Relaxed crystal structures

NbV2O6 (C2/m), relaxed in r2SCAN:
{"group": "C2/m", "cell": {"a": 8.809, "b": 6.529, "c": 7.192, "beta": 113.45}, "sites": [["Nb", "2a", 0, 0, 0], ["Nb", "2c", 0, 0, 0.5], ["V", "4i", 0.3341, 0, 0.3311], ["V", "4i", 0.3494, 0, 0.8353], ["O", "4i", 0.8937, 0, 0.2], ["O", "4i", 0.2335, 0, 0.5312], ["O", "4i", 0.5698, 0, 0.865], ["O", "8j", 0.1646, 0.2026, 0.1665], ["O", "4h", 0, 0.3061, 0.5]]}

LiMnNb2O6 (R3), relaxed in r2SCAN:
{"group": "R3", "cell": {"a": 5.24, "c": 14.014}, "sites": [["Nb", "3a", 0, 0, 0], ["Nb", "3a", 0, 0, 0.4971], ["Mn", "3a", 0, 0, 0.2838], ["Li", "3a", 0, 0, 0.7846], ["O", "9b", 0.0496, 0.3423, 0.0722], ["O", "9b", 0.6576, 0.9497, 0.5722]]}
